Relaxed structures: I4/mcm KN3(112) on F-43m GaAs(100)

2 cells of KN3(112) on 6 of GaAs(100), with [11-1] along [001]; the film is strained by +2.7% and −1.1% in the plane and +0.2% along its normal. The learned potential PET-MAD placed the film on the substrate, for up to three pairs of terminations. DFT then relaxed up to 6 Å on each side of the interface, with the rest of the substrate held and the rest of the film rigid, and the same atoms of each slab alone.

The interface (48 As, 48 Ga, 28 K and 84 N atoms), relaxed in r2SCAN+rVV10:
208
Lattice="3.9949 3.9949 0 -11.9848 11.9848 0 0 0 53.76" pbc="T T F"
Ga 0.001 -0.001 6.984
Ga -3.994 3.994 6.984
Ga -7.989 7.989 6.984
As -0.006 2.286 7.079
As -0.003 5.702 7.078
As -4.001 6.281 7.079
As -3.998 9.697 7.078
As -7.996 10.276 7.079
As -7.993 13.692 7.078
Ga 1.994 1.995 8.586
Ga -2.001 5.99 8.586
Ga 1.993 5.991 8.585
Ga -5.996 9.985 8.586
Ga -2.002 9.986 8.585
Ga -5.997 13.981 8.585
As -2 3.992 10.034
As 1.999 3.991 10.033
As -5.995 7.987 10.034
As -1.996 7.986 10.033
As -9.99 11.982 10.034
As -5.991 11.981 10.033
Ga 0 0 11.441
Ga -3.995 3.995 11.441
Ga 0 3.995 11.441
Ga -7.99 7.99 11.441
Ga -3.995 7.99 11.441
Ga -7.99 11.985 11.441
As 0 1.998 12.854
As -3.995 5.992 12.854
As 0 5.992 12.854
As -7.99 9.987 12.854
As -3.995 9.987 12.854
As -7.99 13.982 12.854
Ga -1.997 1.998 14.266
Ga 1.997 1.997 14.266
Ga -5.992 5.992 14.266
Ga -1.997 5.992 14.266
Ga -9.987 9.987 14.266
Ga -5.992 9.987 14.266
As -1.997 3.995 15.678
As 1.997 3.995 15.678
As -5.992 7.99 15.678
As -1.997 7.99 15.678
As -9.987 11.985 15.678
As -5.992 11.985 15.678
Ga 0 0 17.091
Ga -3.995 3.995 17.091
Ga 0 3.995 17.091
Ga -7.99 7.99 17.091
Ga -3.995 7.99 17.091
Ga -7.99 11.985 17.091
As 0 1.998 18.503
As -3.995 5.992 18.503
As 0 5.992 18.503
As -7.99 9.987 18.503
As -3.995 9.987 18.503
As -7.99 13.982 18.503
Ga -1.997 1.998 19.916
Ga 1.998 1.998 19.916
Ga -5.992 5.992 19.916
Ga -1.997 5.992 19.916
Ga -9.987 9.987 19.916
Ga -5.992 9.987 19.916
As -1.997 3.995 21.328
As 1.997 3.995 21.328
As -5.992 7.99 21.328
As -1.997 7.99 21.328
As -9.987 11.985 21.328
As -5.992 11.985 21.328
Ga 0 0.017 22.75
Ga -0.005 4.009 22.746
Ga -7.986 7.999 22.731
Ga -3.999 7.971 22.732
Ga -7.996 12.011 22.72
Ga 0 7.975 22.756
As -7.998 10.018 24.107
As -4.02 9.979 24.111
As -8.001 13.99 24.143
As -0.019 2.025 24.163
As -3.996 5.983 24.166
As -0.014 5.986 24.197
Ga -9.978 10.004 25.533
Ga -6.014 10.038 25.527
Ga -2.039 9.966 25.525
Ga 1.986 2.038 25.569
Ga -2.02 5.983 25.633
Ga 1.996 5.989 25.619
As -6.364 8.012 26.911
As -10.271 11.99 26.983
As -2.266 3.969 27.141
As 2.274 3.993 27.102
As -1.844 8.026 27.102
As -5.74 12.023 27.058
Ga -4.14 7.956 27.525
Ga -8.021 12.048 27.556
Ga 0.016 4.094 27.689
N -4.483 7.654 29.662
N 1.118 1.775 29.831
N -0.068 4.727 29.76
N -7.951 11.993 29.804
K -1.515 1.86 30.001
K -4.395 4.864 29.996
K -7.491 7.903 29.982
K -10.688 10.985 30.022
N -0.971 5.435 30.088
N -7.079 11.241 30.122
N -3.853 8.389 30.339
N 1.887 2.442 30.397
N -1.844 6.123 30.411
N -6.225 10.502 30.385
N 2.667 3.127 30.969
N -3.228 9.132 30.986
N 0.774 7.184 32.017
N -5.27 13.216 31.957
N -8.599 9.846 32.7
N 0.385 0.86 32.825
N -0.433 1.704 32.816
N -2.563 3.833 32.752
K 0.906 4.392 32.768
N -4.721 6.028 32.805
N -5.55 6.866 32.791
N -6.377 7.702 32.773
N -10.78 11.999 32.831
K -8.117 13.312 32.776
K -2.051 7.365 32.9
K -5.05 10.434 32.856
N -7.937 10.471 33.444
N -1.911 4.477 33.485
N 2.071 2.705 34.739
N -3.922 8.697 34.739
N 0.865 5.687 35.418
N -5.128 11.68 35.418
K -0.642 2.749 35.508
N 2.821 3.236 35.479
K -3.699 5.721 35.453
N -0.168 6.234 35.475
N -1.201 6.783 35.534
K -6.634 8.742 35.508
N -3.172 9.229 35.479
K -9.692 11.713 35.453
N -6.161 12.227 35.475
N -7.194 12.775 35.534
N 3.572 3.768 36.219
N -2.42 9.76 36.219
N -2.499 4.128 37.432
N -8.492 10.12 37.432
K 1.718 5.146 38.146
N -3.705 7.11 38.111
K -4.274 11.138 38.146
N -9.697 13.102 38.111
N 1.254 1.664 38.169
N 0.221 2.213 38.228
N -1.749 4.659 38.172
N -4.738 7.657 38.169
N -5.771 8.205 38.228
K -1.217 8.167 38.201
N -7.741 10.651 38.172
K -7.209 14.159 38.201
N -0.998 5.19 38.912
N -6.99 11.183 38.912
N 2.918 3.553 40.126
N -3.074 9.545 40.126
N -2.282 2.54 40.804
K -2.852 6.568 40.839
N -8.275 8.532 40.804
K -8.844 12.561 40.839
K 0.206 3.597 40.894
N 3.668 4.084 40.866
N 0.679 7.082 40.862
N -0.354 7.63 40.921
K -5.787 9.589 40.894
N -2.324 10.076 40.866
N -5.313 13.074 40.862
N -6.346 13.623 40.921
N 0.425 0.62 41.605
N -5.568 6.613 41.605
N -1.603 4.816 42.896
N -7.596 10.808 42.896
N 2.073 2.462 43.547
N 1.252 3.305 43.532
N -3.92 8.455 43.547
N -4.741 9.297 43.532
K -1.398 1.96 43.553
K -4.436 4.921 43.588
N -0.962 5.449 43.647
N -3.105 7.61 43.557
K -7.391 7.952 43.553
K -10.428 10.913 43.588
N -6.955 11.441 43.647
N -9.097 13.603 43.557
N -0.315 6.081 44.4
N -6.307 12.074 44.4
N 3.765 4.146 45.586
N -2.227 10.139 45.586
N 0.492 0.887 46.164
N -1.675 3.04 46.172
N -2.515 3.864 46.199
K 1.008 4.288 46.207
N -3.358 4.684 46.234
N -5.5 6.879 46.164
K -2.109 7.381 46.234
N -7.667 9.033 46.172
N -8.507 9.856 46.199
K -4.985 10.281 46.207
N -9.351 10.677 46.234
K -8.102 13.373 46.234
N 1.207 1.613 46.731
N -4.785 7.605 46.731

The strained slab of I4/mcm KN3(112) alone (28 K and 84 N atoms), relaxed in r2SCAN+rVV10:
112
Lattice="3.9949 3.9949 0 -11.9848 11.9848 0 0 0 30.24" pbc="T T F"
N 1.146 1.707 6.575
N -4.847 7.699 6.575
K -1.529 1.952 7.062
N 1.865 2.432 7.14
N -0.277 4.622 7.08
K -4.615 5.021 7.081
N -1.115 5.449 7.1
N -1.952 6.278 7.117
K -7.522 7.944 7.062
N -4.127 8.424 7.14
N -6.27 10.613 7.08
K -10.607 11.013 7.081
N -7.108 11.441 7.1
N -7.944 12.271 7.118
N 2.594 3.165 7.717
N -3.399 9.157 7.716
N 0.686 7.241 8.917
N -5.307 13.233 8.917
N -0.514 1.705 9.745
N -2.653 3.876 9.665
K 0.818 4.403 9.705
K -2.219 7.362 9.734
N -6.506 7.697 9.744
N -8.645 9.868 9.665
K -5.174 10.395 9.705
K -8.212 13.355 9.734
N 0.303 0.86 9.757
N -4.87 6.007 9.769
N -5.69 6.852 9.756
N -10.862 11.999 9.769
N -2.002 4.505 10.413
N -7.995 10.498 10.414
N 1.963 2.711 11.68
N -4.029 8.704 11.68
K -0.749 2.756 12.449
N 2.713 3.243 12.42
K -3.807 5.727 12.394
N 0.757 5.694 12.359
N -0.276 6.241 12.417
K -6.742 8.748 12.449
N -3.279 9.235 12.42
K -9.799 11.72 12.394
N -5.235 11.686 12.359
N -6.268 12.233 12.417
N -1.309 6.789 12.476
N -7.301 12.781 12.476
N 3.464 3.774 13.16
N -2.528 9.767 13.16
N -2.607 4.134 14.374
N -8.599 10.126 14.374
N 1.147 1.671 15.11
N -1.856 4.665 15.114
K 1.611 5.152 15.087
N -3.813 7.116 15.052
N -4.846 7.663 15.11
K -1.324 8.173 15.142
N -7.849 10.658 15.114
K -4.382 11.145 15.087
N -9.805 13.109 15.052
K -7.317 14.166 15.142
N 0.114 2.219 15.169
N -5.878 8.212 15.169
N -1.105 5.197 15.854
N -7.098 11.189 15.854
N 2.811 3.559 17.067
N -3.182 9.552 17.067
N -2.39 2.546 17.746
N -8.382 8.539 17.746
K 0.098 3.603 17.836
N 3.561 4.09 17.807
K -2.959 6.575 17.781
N 0.572 7.088 17.803
K -5.894 9.596 17.836
N -2.431 10.083 17.807
K -8.952 12.567 17.781
N -5.421 13.081 17.803
N -0.461 7.637 17.862
N -6.453 13.629 17.862
N 0.317 0.627 18.547
N -5.675 6.619 18.547
N -1.711 4.822 19.837
N -7.703 10.815 19.837
K -1.506 1.966 20.495
N 1.965 2.469 20.488
N 1.144 3.311 20.474
K -4.543 4.927 20.529
N -3.212 7.617 20.498
K -7.498 7.959 20.495
N -4.027 8.461 20.488
N -4.848 9.304 20.474
K -10.535 10.92 20.529
N -9.205 13.609 20.498
N -1.07 5.455 20.588
N -7.062 11.448 20.588
N -0.422 6.088 21.341
N -6.414 12.08 21.341
N 3.658 4.153 22.527
N -2.335 10.145 22.527
N 0.385 0.893 23.105
N -1.783 3.047 23.114
N -2.622 3.87 23.141
K 0.9 4.295 23.149
N -5.608 6.886 23.105
N -7.775 9.039 23.114
N -8.615 9.863 23.141
K -5.092 10.287 23.149
N -3.466 4.691 23.175
K -2.217 7.387 23.175
N -9.458 10.683 23.175
K -8.209 13.38 23.175
N 1.099 1.619 23.672
N -4.893 7.612 23.672

The interface (48 As, 48 Ga, 28 K and 84 N atoms), relaxed in r2SCAN+rVV10:
208
Lattice="3.9949 3.9949 0 -11.9848 11.9848 0 0 0 56" pbc="T T F"
As 0.002 5.972 6.674
As -3.993 9.967 6.674
As -7.987 13.962 6.674
Ga -1.498 5.989 8.459
Ga 1.494 5.989 8.466
Ga -5.493 9.984 8.459
Ga -2.501 9.984 8.466
Ga -9.488 13.979 8.459
Ga -6.496 13.979 8.466
As -1.998 3.994 9.786
As 1.998 3.991 9.787
As -5.993 7.989 9.786
As -1.997 7.986 9.787
As -9.988 11.984 9.786
As -5.991 11.981 9.787
Ga 0 0.022 11.219
Ga -3.995 4.017 11.219
Ga -0.001 3.974 11.218
Ga -7.99 8.011 11.219
Ga -3.996 7.969 11.218
Ga -7.991 11.964 11.218
As 0 1.998 12.634
As -3.995 5.992 12.634
As 0 5.992 12.634
As -7.99 9.987 12.634
As -3.995 9.987 12.634
As -7.99 13.982 12.634
Ga -1.997 1.998 14.046
Ga 1.997 1.997 14.046
Ga -5.992 5.992 14.046
Ga -1.997 5.992 14.046
Ga -9.987 9.987 14.046
Ga -5.992 9.987 14.046
As -1.997 3.995 15.459
As 1.997 3.995 15.459
As -5.992 7.99 15.459
As -1.997 7.99 15.459
As -9.987 11.985 15.459
As -5.992 11.985 15.459
Ga 0 0 16.871
Ga -3.995 3.995 16.871
Ga 0 3.995 16.871
Ga -7.99 7.99 16.871
Ga -3.995 7.99 16.871
Ga -7.99 11.985 16.871
As 0 1.998 18.284
As -3.995 5.992 18.284
As 0 5.992 18.284
As -7.99 9.987 18.284
As -3.995 9.987 18.284
As -7.99 13.982 18.284
Ga -1.997 1.998 19.696
Ga 1.998 1.998 19.696
Ga -5.992 5.992 19.696
Ga -1.997 5.992 19.696
Ga -9.987 9.987 19.696
Ga -5.992 9.987 19.696
As -1.997 3.995 21.108
As 1.997 3.995 21.108
As -5.992 7.99 21.108
As -1.997 7.99 21.108
As -9.987 11.985 21.108
As -5.992 11.985 21.108
Ga 0 0 22.521
Ga -3.995 3.995 22.521
Ga 0 3.995 22.521
Ga -7.99 7.99 22.521
Ga -3.995 7.99 22.521
Ga -7.99 11.985 22.521
As 0.007 5.992 23.919
As -8.013 9.985 23.934
As -3.977 9.985 23.924
As -7.982 13.983 23.938
As -0.008 2.007 23.95
As -4.022 5.985 23.96
Ga -1.983 5.976 25.321
Ga -5.983 9.988 25.297
Ga -9.972 13.987 25.349
Ga 1.971 6.008 25.369
Ga -2.036 9.978 25.416
Ga -6.011 13.978 25.39
As -1.968 4.021 26.82
As 2.021 4.01 26.792
As -1.97 7.914 26.799
As -5.968 8.049 26.781
As -5.95 11.929 26.782
As -9.942 12.004 26.794
Ga 0.047 0.47 28.123
Ga 0.049 3.472 28.139
Ga -3.981 7.477 28.121
Ga -7.956 8.493 28.131
Ga -7.928 11.49 28.141
Ga -3.978 4.462 28.16
As -4.75 5.98 29.748
As -8.528 9.988 29.819
As 0.109 1.96 29.905
N -0.503 6.565 32.02
N -6.58 12.504 32.223
K -6.291 9.829 32.628
N -3.613 11.1 32.621
K -9.284 12.765 32.594
K -0.315 3.88 32.709
N 3.155 4.229 32.73
K -3.172 6.78 32.734
N 0.19 7.259 32.658
N -2.797 10.255 32.701
N -7.983 15.398 32.655
N 2.314 5.05 32.795
N -1.978 9.411 32.775
N -5.846 13.23 32.768
N -3.11 3.965 33.308
N -9.093 9.975 33.309
N 0.979 2.058 34.539
N -5.009 8.062 34.547
K -1.843 2.205 35.336
N 1.613 2.717 35.282
K -7.842 8.209 35.296
N -4.376 8.726 35.286
N -6.548 10.867 35.336
K -10.88 11.161 35.316
N -7.395 11.683 35.344
N -0.555 4.864 35.374
K -4.869 5.174 35.361
N -1.395 5.685 35.386
N -2.236 6.51 35.397
N -8.241 12.501 35.351
N 2.246 3.371 36.024
N -3.742 9.385 36.024
N 0.468 7.362 37.272
N -5.525 13.354 37.272
N 0.002 1.128 38.008
N -0.545 2.161 37.951
N -2.996 4.117 38.012
K 0.512 4.649 38.041
N -5.99 7.121 38.008
K -2.509 7.585 37.986
N -6.537 8.154 37.951
N -8.988 10.11 38.012
K -5.48 10.642 38.041
K -8.501 13.577 37.986
N -5.442 6.088 38.067
N -11.434 12.08 38.067
N -2.464 4.868 38.752
N -8.457 10.861 38.752
N 1.89 2.792 39.965
N -4.102 8.785 39.965
N -1.12 7.579 40.644
N -7.112 13.571 40.644
K -1.086 3.015 40.679
N 2.421 3.542 40.705
K -4.058 6.072 40.734
N -0.573 6.546 40.702
K -7.079 9.007 40.679
N -3.571 9.535 40.705
K -10.05 12.064 40.734
N -6.565 12.538 40.702
N -0.024 5.513 40.761
N -6.017 11.505 40.761
N 2.953 4.293 41.445
N -3.039 10.286 41.445
N -2.679 4.215 42.658
N -8.672 10.207 42.658
N 0.303 3.009 43.337
N -5.69 9.001 43.337
N 0.85 1.976 43.395
N -2.148 4.965 43.399
K 1.36 5.497 43.427
N -5.142 7.968 43.395
K -1.661 8.432 43.372
N -8.141 10.957 43.399
K -4.633 11.489 43.427
K -7.654 14.425 43.372
N -4.594 6.935 43.454
N -10.587 12.928 43.454
N -1.617 5.716 44.138
N -7.609 11.708 44.138
N 2.579 3.688 45.429
N -3.414 9.68 45.429
K -0.277 3.893 46.086
N 1.068 6.543 46.066
K -3.309 6.848 46.121
N 0.225 7.364 46.08
N -0.619 8.179 46.09
K -6.27 9.885 46.086
N -4.925 12.536 46.066
K -9.301 12.841 46.121
N -5.767 13.356 46.08
N -6.612 14.171 46.09
N 3.212 4.329 46.18
N -2.78 10.321 46.18
N -0.151 0.982 46.933
N -6.143 6.974 46.933
N -2.086 5.062 48.119
N -8.078 11.054 48.119
K -1.944 2.304 48.74
N 1.627 2.776 48.732
N 0.803 3.616 48.706
N -1.35 5.784 48.697
K -7.936 8.296 48.74
N -4.365 8.769 48.732
N -5.189 9.609 48.706
N -7.343 11.776 48.697
K -4.844 5.179 48.767
N -3.545 7.926 48.767
K -10.836 11.172 48.767
N -9.538 13.918 48.767
N -0.624 6.498 49.264
N -6.617 12.491 49.264
